K8NaLi3Sb4 (Imm2)

This crystal was built from Rb2NaP (P63/mmc; itself a constructed crystal) by replacing Rb by K, then replacing 75% of the Na by Li in an ordered pattern, then replacing P by Sb.

We optimised the atoms and lattice with plane-wave r2SCAN in VASP, keeping the symmetry. We then ran G0W0@r2SCAN (VASP) on the result. For comparison we relaxed it with PBEsol (VASP).

Computing times, on virtual CPUs of a shared Intel Xeon server
Method | k-points | One run
r2SCAN (VASP) | 6×6×6 | not given
r2SCAN (GPAW) | 6×6×6 | 71 min on 8 CPUs
PBEsol (VASP) | 6×6×6 | not given
TPSS (VASP) | 6×6×6 | not given
MS0 (VASP) | 6×6×6 | not given
HSE06 (VASP) | 3×3×3 | not given
G0W0@r2SCAN (VASP) | 2×2×2 | not given
evGW0@PBEsol (VASP) | 2×2×2 | not given
One run is the wall time to compute the 16-atom cell from scratch, at fixed geometry with those k-points, plus any analysis of its bands, orbitals and charges, which differs between methods.

The G0W0@r2SCAN gap is rough, as its basis and k-mesh aren't fully converged. Spin-orbit coupling is left out of the properties listed below, though the crystal holds Sb.

Method | Band gap (eV) | Formation energy (eV/atom) | Volume per atom (Å³) | Harmonic-mean electron mass (m_e)
r2SCAN | 0.96 | −0.593 | 35.10 | 0.186
G0W0@r2SCAN | 1.38 | n/a | n/a | n/a
PBEsol | 0.55 | −0.451 | 34.26 | 0.141

In r2SCAN the gap is direct; the valence edge is mainly Sb p; the conduction edge is mainly Sb s and K s. The self-consistent evGW0@PBEsol in the program VASP gives a band gap of 1.21 eV.

At 0 K, the machine-learned potential PET-MAD-S 1.6 finds no imaginary vibration in a supercell of 32 atoms.

The crystal is orthorhombic (Imm2). Its primitive cell in extended XYZ format, in Å:
16
Lattice="-5.3834 0 0 0 9.3071 0 2.6917 -4.6535 -11.2073" pbc="T T T"
Li -2.692 4.692 -8.405
Li -2.692 4.64 -2.797
Li 0 -0.014 -2.806
Na 0 -0.013 -8.405
Sb -2.692 -1.644 -8.405
Sb 0 3.182 -8.405
Sb 0 6.203 -2.782
Sb -2.692 1.549 -2.822
K -2.692 -1.565 -4.627
K 0 3.111 -4.61
K 0 6.183 -6.566
K -2.692 1.589 -6.586
K 0 -3.124 -10.245
K -2.692 1.589 -10.225
K -2.692 7.765 -0.993
K 0 3.088 -0.977